Relaxed point defects in Ga2SSe (R3m)

Each is one defect in a periodic cell, named by the atoms that it adds and removes. Nearby atoms may have rearranged, and its site needn't be the most stable one. Unless it was free, the lattice is the bulk crystal's, which may come from another functional.

S in place of one Ga atom (Ga23S13Se12, charge -1), loosely relaxed in r2SCAN+rVV10:
48
Lattice="-7.3375 2.1182 -7.8849 -1.8344 -7.4136 -7.8849 -9.1719 1.0591 7.8849" pbc="T T T"
Ga -9.12 -5.485 -12.973
S -7.273 -4.279 -12.337
S -10.999 -4.249 -12.334
Se -3.967 -6.11 -9.553
Se -12.807 -3.172 -9.122
Se -9.16 -3.142 -9.141
Se -5.578 -2.99 -9.084
Se -7.333 0.332 -8.749
Ga -14.738 -4.165 -7.993
Ga -10.988 -4.215 -7.933
Ga -7.341 -4.216 -7.946
Ga -9.166 -1.064 -7.877
Ga -5.479 -0.965 -7.776
S -7.996 1.803 -7.208
Ga -14.621 -4.275 -5.55
Ga -3.618 -4.302 -5.631
Ga -10.973 -4.257 -5.499
Ga -7.334 -4.268 -5.507
Ga -12.831 -1.053 -5.542
Ga -9.152 -1.102 -5.451
Ga -5.46 -1.12 -5.378
S -7.321 -6.394 -4.511
S -5.437 -3.28 -4.489
S -12.807 -3.161 -4.508
S -1.82 -3.223 -4.532
S -14.698 -0.034 -4.504
S -10.996 0.035 -4.528
S -9.158 -3.228 -4.426
S -3.615 -0.031 -4.447
S -7.317 -0.193 -4.233
Se -9.152 -5.327 -1.342
Se -10.999 -2.103 -1.272
Se -7.334 -2.125 -1.239
Se -3.619 -2.093 -1.212
Se -12.861 1.061 -1.199
Se -9.19 1.072 -1.239
Se -5.591 1.087 -1.249
Ga -9.19 -3.317 -0.152
Ga -12.874 -3.234 -0.211
Ga -3.561 0.137 -0.186
Ga -5.488 -3.156 -0.078
Ga -11.01 -0.011 -0.063
Ga -7.362 -0.007 -0.06
Ga -9.174 -3.226 2.284
Ga -3.633 0.021 2.258
Ga -10.98 -0.028 2.361
Ga -7.339 -0.024 2.359
S -9.161 1.028 3.414

S in place of one Ga atom (Ga23S13Se12, charge -3), loosely relaxed in r2SCAN+rVV10:
48
Lattice="-7.3375 2.1182 -7.8849 -1.8344 -7.4136 -7.8849 -9.1719 1.0591 7.8849" pbc="T T T"
S -7.188 -4.142 -12.157
S -11.269 -4.01 -11.924
Se -3.819 -6.234 -9.444
Se -7.328 -0.162 -9.444
Se -9.195 -3.196 -9.142
Se -12.9 -3.144 -9.054
Se -5.46 -3.134 -8.957
Ga -3.644 -4.353 -7.853
Ga -11.024 -4.227 -7.938
Ga -7.367 -4.237 -7.911
Ga -9.059 -1.034 -7.931
Ga -5.618 -0.945 -7.852
Ga -14.714 -4.207 -7.813
S -7.992 1.727 -6.387
Ga -10.957 -4.21 -5.51
Ga -7.351 -4.233 -5.478
Ga -12.741 -0.99 -5.474
Ga -8.902 -0.825 -5.515
Ga -3.655 -4.398 -5.406
Ga -14.726 -4.122 -5.381
Ga -16.453 -1.145 -5.375
Ga -5.66 -0.941 -5.406
S -5.467 -3.144 -4.599
S -10.877 0.082 -4.565
S -7.336 -6.342 -4.521
S -9.178 -3.175 -4.514
S -1.831 -3.17 -4.499
S -12.748 -3.118 -4.481
S -3.681 0.025 -4.496
S -14.598 0.074 -4.497
S -7.3 -0.333 -4.031
Se -5.541 1.068 -1.262
Se -9.166 -5.275 -1.238
Se -7.357 -2.166 -1.156
Se -11.006 -2.132 -1.156
Se -3.629 -2.082 -1.168
Se -12.865 1.082 -1.153
Se -9.214 1.053 -1.247
Ga -7.354 0.009 -0.056
Ga -3.608 0.109 -0.052
Ga -5.473 -3.146 0.01
Ga -11.018 0.006 -0.007
Ga -9.189 -3.208 0.081
Ga -11.028 0.007 2.406
Ga -7.293 0.058 2.369
Ga -3.308 0.126 2.365
S -9.176 1.068 3.391
Ga -9.35 0.979 7.326

S in place of one Ga atom (Ga23S13Se12, charge -5), relaxed in r2SCAN+rVV10:
48
Lattice="-7.3375 2.1182 -7.8849 -1.8344 -7.4136 -7.8849 -9.1719 1.0591 7.8849" pbc="T T T"
Ga -9.389 -5.4 -12.816
S -7.369 -4.256 -12.302
S -11.244 -4.304 -12.025
Se -7.266 -0.271 -9.525
Se -9.181 -3.034 -9.052
Se -5.359 -3.151 -8.986
Se -12.788 -3.119 -9.049
Ga -10.899 -4.19 -7.968
Ga -7.354 -4.163 -8.013
Ga -14.752 -4.136 -7.981
Ga -12.611 -0.97 -7.898
Ga -8.789 -0.178 -7.72
S -7.998 1.963 -7.063
Ga -4.437 -4.97 -6.025
Ga -14.757 -4.271 -5.554
Ga -11.021 -4.275 -5.558
Ga -7.331 -4.331 -5.607
Ga -5.594 -1.058 -5.582
Ga -12.756 -1.084 -5.499
Ga -9.108 -1.084 -5.462
S -5.516 -3.208 -4.66
S -3.704 -0.055 -4.571
S -12.883 -3.224 -4.545
S -9.199 -3.224 -4.529
S -1.831 -3.195 -4.543
S -14.632 -0.043 -4.527
S -7.412 -6.364 -4.438
S -10.971 -0.23 -4.29
S -7.293 -0.166 -4.175
Se -13.057 -5.144 -1.759
Se -9.158 -5.281 -1.307
Se -10.804 -2.054 -1.305
Se -12.791 1.095 -1.195
Se -9.146 1.061 -1.206
Se -5.529 1.098 -1.226
Se -7.201 -2.115 -1.133
Se -3.51 -1.912 -1.119
Ga -12.545 -3.397 -0.223
Ga -9.088 -3.29 -0.064
Ga -14.789 0.109 -0.141
Ga -10.974 -0.007 -0.034
Ga -7.284 0.033 -0.02
Ga -3.454 0.419 0.045
Ga -9.253 -3.181 2.365
Ga -3.742 -0.174 2.421
Ga -10.999 -0.108 2.374
Ga -7.343 -0.017 2.396
S -9.192 1.044 3.39

S in place of one Ga atom (Ga23S13Se12, charge -2, atomic moments summing to 0.6 μB), loosely relaxed in r2SCAN+rVV10:
48
Lattice="-7.3375 2.1182 -7.8849 -1.8344 -7.4136 -7.8849 -9.1719 1.0591 7.8849" pbc="T T T"
S -7.166 -4.127 -12.177
S -11.25 -4.027 -12.064
Se -3.764 -6.276 -9.317
Se -7.329 -0.11 -9.324
Se -12.874 -3.152 -9.092
Se -9.178 -3.178 -9.146
Se -5.466 -3.14 -9.049
Ga -11.01 -4.224 -7.952
Ga -3.651 -4.278 -7.886
Ga -7.341 -4.224 -7.936
Ga -9.102 -1.05 -7.916
Ga -5.544 -0.995 -7.891
Ga -14.676 -4.21 -7.827
S -7.928 1.791 -6.154
Ga -10.981 -4.225 -5.522
Ga -7.331 -4.224 -5.498
Ga -12.783 -1.007 -5.473
Ga -9.026 -0.975 -5.484
Ga -5.58 -0.992 -5.455
Ga -3.67 -4.315 -5.448
Ga -14.712 -4.135 -5.391
S -7.376 -6.33 -4.505
S -9.178 -3.204 -4.502
S -1.834 -3.169 -4.485
S -12.754 -3.132 -4.475
S -5.48 -3.141 -4.537
S -3.665 0.013 -4.49
S -14.615 0.075 -4.478
S -10.929 0.06 -4.524
S -7.298 -0.257 -4.21
Se -9.196 1.063 -1.263
Se -5.516 1.071 -1.264
Se -9.158 -5.287 -1.208
Se -10.988 -2.122 -1.184
Se -7.345 -2.139 -1.2
Se -3.641 -2.089 -1.173
Se -12.849 1.096 -1.193
Ga -7.344 0.019 -0.069
Ga -5.49 -3.158 -0.006
Ga -11.009 0.017 -0.028
Ga -3.636 0.078 -0.03
Ga -9.166 -3.186 0.057
Ga -11.019 -0.001 2.394
Ga -7.326 0.039 2.359
Ga -3.512 0.109 2.404
Ga -9.12 -3.246 2.491
S -9.18 1.067 3.393
Ga -9.29 0.998 7.505

S in place of one Ga atom (Ga23S13Se12, charge -4, atomic moments summing to 0.4 μB), loosely relaxed in r2SCAN+rVV10:
48
Lattice="-7.3375 2.1182 -7.8849 -1.8344 -7.4136 -7.8849 -9.1719 1.0591 7.8849" pbc="T T T"
Ga -9.326 -5.434 -12.789
S -7.332 -4.256 -12.271
S -11.154 -4.179 -12.043
Se -3.867 -6.224 -9.592
Se -7.283 -0.29 -9.581
Se -12.814 -3.149 -9.08
Se -5.41 -3.156 -8.973
Se -9.193 -3.079 -9.04
Ga -14.773 -4.152 -7.981
Ga -10.94 -4.223 -7.962
Ga -7.377 -4.186 -7.992
Ga -12.721 -1.024 -7.92
Ga -8.759 -0.328 -7.741
S -7.953 1.839 -7.022
Ga -3.701 -4.435 -5.601
Ga -7.357 -4.285 -5.572
Ga -5.627 -1.013 -5.588
Ga -11.038 -4.291 -5.544
Ga -14.738 -4.245 -5.548
Ga -12.808 -1.064 -5.525
Ga -9.071 -1.1 -5.46
S -5.485 -3.185 -4.638
S -7.367 -6.362 -4.484
S -1.892 -3.256 -4.547
S -12.852 -3.181 -4.511
S -9.199 -3.244 -4.493
S -14.676 -0.038 -4.532
S -10.965 0.006 -4.51
S -3.713 -0.04 -4.549
S -7.301 -0.195 -4.132
Se -9.194 -5.33 -1.315
Se -5.556 1.087 -1.257
Se -10.952 -2.132 -1.244
Se -7.274 -2.138 -1.175
Se -9.187 1.03 -1.223
Se -12.8 1.082 -1.22
Se -3.531 -2.015 -1.104
Ga -14.803 0.142 -0.152
Ga -12.752 -3.429 -0.15
Ga -9.147 -3.333 -0.101
Ga -11.017 -0.039 -0.05
Ga -7.316 0.011 -0.052
Ga -3.505 0.229 -0.113
Ga -9.213 -3.264 2.332
Ga -3.602 0.075 2.333
Ga -11.046 -0.065 2.365
Ga -7.345 -0.018 2.367
S -9.203 1.007 3.394

S in place of one Se atom (Ga24S13Se11, charge -2), relaxed in r2SCAN+rVV10:
48
Lattice="-7.3375 2.1182 -7.8849 -1.8344 -7.4136 -7.8849 -9.1719 1.0591 7.8849" pbc="T T T"
Ga -9.093 -5.296 -13.443
S -10.981 -4.285 -12.407
S -7.297 -4.316 -12.364
Se -12.727 -3.145 -9.341
Se -3.707 -6.325 -9.13
Se -9.171 -3.178 -9.118
Se -5.504 -3.102 -9.084
Se -7.322 0.017 -9.097
Ga -11.069 -4.197 -7.942
Ga -7.338 -4.213 -7.938
Ga -9.159 -1.054 -7.918
Ga -14.759 -3.559 -7.825
Ga -12.868 -1.16 -5.559
Ga -14.519 -4.524 -5.529
Ga -7.361 -4.288 -5.52
Ga -3.658 -4.271 -5.504
Ga -11.05 -4.218 -5.496
Ga -9.172 -1.066 -5.501
Ga -5.441 -1.098 -5.426
S -14.703 -0.073 -4.557
S -7.368 -6.405 -4.49
S -5.543 -3.268 -4.487
S -1.806 -3.276 -4.493
S -9.161 -3.194 -4.485
S -11.015 0.004 -4.507
S -7.337 -0.002 -4.498
S -12.771 -3.14 -4.387
S -3.697 -0.352 -4.125
S -9.4 -5.179 -1.411
Se -7.368 -2.133 -1.272
Se -3.654 -2.116 -1.202
Se -11.071 -1.993 -1.215
Se -9.227 1.056 -1.179
Se -5.537 1.067 -1.245
Se -12.894 1.327 -1.127
Ga -10.946 -6.269 -0.125
Ga -9.232 -3.256 -0.138
Ga -5.539 -3.266 -0.096
Ga -7.371 -0.022 -0.058
Ga -3.687 0.012 -0.06
Ga -12.843 -3.14 -0.05
Ga -14.612 0.111 0.017
Ga -11.148 0.135 0.037
Ga -9.147 -3.347 2.285
Ga -7.371 -0.052 2.361
Ga -3.671 -0.02 2.36
Ga -11.111 -0.056 2.467
S -9.195 1.035 3.376

S in place of one Se atom (Ga24S13Se11, charge -4), relaxed in r2SCAN+rVV10:
48
Lattice="-7.3375 2.1182 -7.8849 -1.8344 -7.4136 -7.8849 -9.1719 1.0591 7.8849" pbc="T T T"
S -7.319 -4.504 -12.477
S -11.032 -4.243 -12.327
Se -3.799 -6.236 -9.319
Se -12.767 -3.12 -9.272
Se -7.287 0.217 -9.081
Se -9.162 -3.094 -9.027
Se -5.559 -3.008 -9.021
Ga -14.907 -3.674 -7.964
Ga -7.348 -4.195 -7.9
Ga -11.081 -4.148 -7.893
Ga -12.828 -1.113 -7.924
Ga -9.029 -0.883 -7.839
Ga -5.551 -0.855 -7.777
Ga -16.544 -1.47 -5.735
Ga -7.475 1.802 -5.657
Ga -14.417 -4.558 -5.613
Ga -3.644 -4.364 -5.562
Ga -7.375 -4.309 -5.486
Ga -11.087 -4.226 -5.463
Ga -12.834 -1.126 -5.501
Ga -9.05 -1.014 -5.418
Ga -5.541 -1.127 -5.314
S -1.778 -3.37 -4.591
S -14.751 -0.122 -4.606
S -7.385 -6.442 -4.501
S -5.518 -3.33 -4.507
S -9.188 -3.221 -4.509
S -10.984 0.031 -4.507
S -12.761 -3.097 -4.336
S -3.7 -0.399 -4.136
S -7.312 -0.309 -4.09
S -9.227 -5.046 -1.793
Se -7.291 -2.1 -1.228
Se -11.06 -1.985 -1.234
Se -5.535 1.102 -1.222
Se -3.612 -2.093 -1.132
Se -9.23 1.102 -1.143
Se -12.931 1.26 -1.122
Ga -9.214 -3.328 -0.255
Ga -10.839 -5.783 -0.133
Ga -12.86 -3.155 -0.105
Ga -3.613 0.082 -0.065
Ga -7.359 0.004 -0.047
Ga -11.151 0.134 0.048
Ga -7.388 -0.097 2.369
Ga -3.623 0.019 2.371
Ga -11.125 -0.106 2.461
S -9.219 0.998 3.368

One interstitial Ga atom (Ga65S32Se32, charge +2, atomic moments summing to 0.7 μB), relaxed in r2SCAN+rVV10:
129
Lattice="-14.675 0 0 -7.3375 -12.7089 0 -7.3375 -4.2363 15.7699" pbc="T T T"
Ga -14.683 -12.588 0.033
Ga -18.251 -6.408 0.036
Ga -11.101 -6.403 0.033
Ga -7.341 -6.415 0.102
Ga -9.236 -3.147 0.106
Ga -5.446 -3.149 0.108
Ga -22.017 -12.705 2.425
Ga -18.357 -12.707 2.434
Ga -11.001 -12.708 2.432
Ga -20.188 -9.533 2.433
Ga -16.515 -9.524 2.422
Ga -12.843 -9.523 2.421
Ga -9.17 -9.532 2.432
Ga -14.679 -6.347 2.421
Ga -16.511 -3.166 2.432
Ga -12.846 -3.165 2.432
Ga -14.679 -12.693 2.474
Ga -18.334 -6.358 2.475
Ga -11.016 -6.353 2.473
Ga -7.337 -6.369 2.523
Ga -9.192 -3.165 2.526
Ga -5.485 -3.168 2.527
S -20.184 -11.646 3.461
S -16.523 -11.639 3.462
S -12.834 -11.637 3.462
S -9.174 -11.645 3.46
S -18.348 -8.482 3.469
S -14.678 -8.465 3.451
S -11.008 -8.477 3.466
S -7.34 -8.492 3.5
S -16.5 -5.282 3.469
S -12.852 -5.283 3.464
S -9.185 -5.298 3.506
S -5.49 -5.301 3.509
S -14.678 -2.112 3.46
S -11.029 -2.1 3.501
S -7.338 -2.097 3.501
S -3.649 -2.1 3.502
Se -18.344 -10.585 6.641
Se -14.669 -10.648 6.561
Se -10.989 -10.586 6.644
Se -16.559 -7.371 6.563
Se -12.781 -7.371 6.557
Se -14.668 -4.216 6.638
Se -23.842 -13.763 6.658
Se -20.176 -13.757 6.661
Se -16.507 -13.775 6.653
Se -12.83 -13.774 6.657
Se -22.005 -10.585 6.661
Se -20.186 -7.401 6.654
Se -9.151 -7.404 6.658
Se -18.347 -4.219 6.656
Se -10.993 -4.214 6.655
Se -7.334 -4.23 6.661
Ga -14.669 -8.466 7.561
Ga -16.506 -11.649 7.812
Ga -12.832 -11.646 7.811
Ga -18.344 -8.465 7.813
Ga -11 -8.463 7.812
Ga -16.502 -5.282 7.813
Ga -12.835 -5.285 7.812
Ga -22.009 -14.813 7.856
Ga -18.347 -14.813 7.859
Ga -10.995 -14.819 7.861
Ga -23.833 -11.651 7.853
Ga -20.175 -11.644 7.857
Ga -22.004 -8.474 7.861
Ga -9.169 -5.287 7.852
Ga -5.5 -5.287 7.854
Ga -7.333 -2.115 7.853
Ga -14.668 -8.466 9.95
Ga -25.671 -14.818 10.295
Ga -22.01 -14.798 10.292
Ga -18.347 -14.813 10.293
Ga -14.669 -14.823 10.285
Ga -23.823 -11.657 10.289
Ga -16.555 -11.661 10.254
Ga -12.785 -11.667 10.252
Ga -20.187 -11.65 10.292
Ga -22.006 -8.473 10.295
Ga -18.383 -8.502 10.255
Ga -10.953 -8.498 10.252
Ga -20.175 -5.287 10.286
Ga -9.167 -5.285 10.283
Ga -16.499 -5.227 10.252
Ga -12.841 -5.228 10.251
S -14.668 -10.501 11.187
S -16.434 -7.442 11.184
S -12.903 -7.443 11.186
S -23.842 -13.76 11.343
S -20.174 -13.757 11.34
S -16.5 -13.749 11.322
S -12.837 -13.75 11.326
S -22.007 -10.584 11.339
S -18.341 -10.585 11.327
S -10.995 -10.587 11.315
S -20.16 -7.409 11.326
S -9.174 -7.407 11.325
S -18.331 -4.235 11.33
S -14.669 -4.222 11.323
S -11.007 -4.232 11.326
S -7.333 -4.229 11.332
Ga -14.678 -8.445 12.97
Se -27.524 -15.882 14.558
Se -23.863 -15.879 14.557
Se -20.177 -15.878 14.557
Se -16.516 -15.882 14.556
Se -25.692 -12.711 14.551
Se -22.019 -12.704 14.555
Se -18.345 -12.709 14.556
Se -14.682 -12.692 14.566
Se -23.848 -9.521 14.553
Se -20.187 -9.522 14.559
Se -18.337 -6.357 14.569
Se -11.024 -6.357 14.565
Se -22.019 -6.35 14.556
Se -16.511 -9.526 14.692
Se -12.839 -9.53 14.699
Se -14.677 -6.349 14.713
Ga -25.697 -16.939 15.767
Ga -18.345 -16.94 15.766
Ga -23.853 -13.758 15.757
Ga -20.187 -13.758 15.757
Ga -16.516 -13.773 15.765
Ga -12.848 -13.772 15.765
Ga -22.021 -10.591 15.757
Ga -20.192 -7.406 15.766
Ga -9.173 -7.407 15.765
Ga -7.347 -4.234 15.761
